Relaxed surfaces of InGa3P4 (P-43m)

Miller indices refer to the conventional cell with roughly a = 5.6 Å. A slab's termination, or an adsorbate's site, needn't be the most stable one. Unless it was free, the lattice is the bulk crystal's, which may come from another functional.

A (210) slab (15 Ga, 5 In and 20 P atoms), relaxed in r2SCAN with the first 16 atoms held:
40
Lattice="5.5665 0 0 0 12.4471 0 0 0 27.3839" pbc="T T F"
P 1.449 10.605 11.45
P 4.118 4.433 11.552
Ga 2.783 0 12.149
Ga 0 6.224 12.149
P 4.118 8.014 12.746
P 1.449 1.842 12.848
Ga 2.783 3.734 13.394
In 0 9.958 13.394
P 1.449 5.627 13.939
P 4.118 11.901 14.041
Ga 0 1.245 14.638
Ga 2.783 7.468 14.638
P 4.118 3.035 15.235
P 1.449 9.31 15.337
In 0 4.979 15.883
Ga 2.783 11.202 15.883
P 1.172 12.017 7.704
Ga 2.721 10.55 8.255
In 4.822 6.439 8.552
P 1.433 3.304 8.704
Ga 2.427 1.25 8.835
P 4.274 9.203 9.055
Ga 5.552 11.182 9.684
Ga 2.663 4.972 9.813
P 1.31 6.857 10.22
P 4.148 0.574 10.251
In 0.104 2.58 10.823
Ga 2.754 8.657 10.93
P 1.452 0.639 16.439
P 4.073 6.958 16.435
Ga 2.841 2.43 17.17
Ga 5.467 8.751 17.16
P 1.638 4.328 17.742
P 3.95 10.456 17.813
In 5.187 0.138 18.116
Ga 2.754 6.364 18.343
Ga 5.302 4.039 19.017
P 0.793 7.569 19.068
P 4.047 2.089 19.194
P 4.763 6.18 19.744
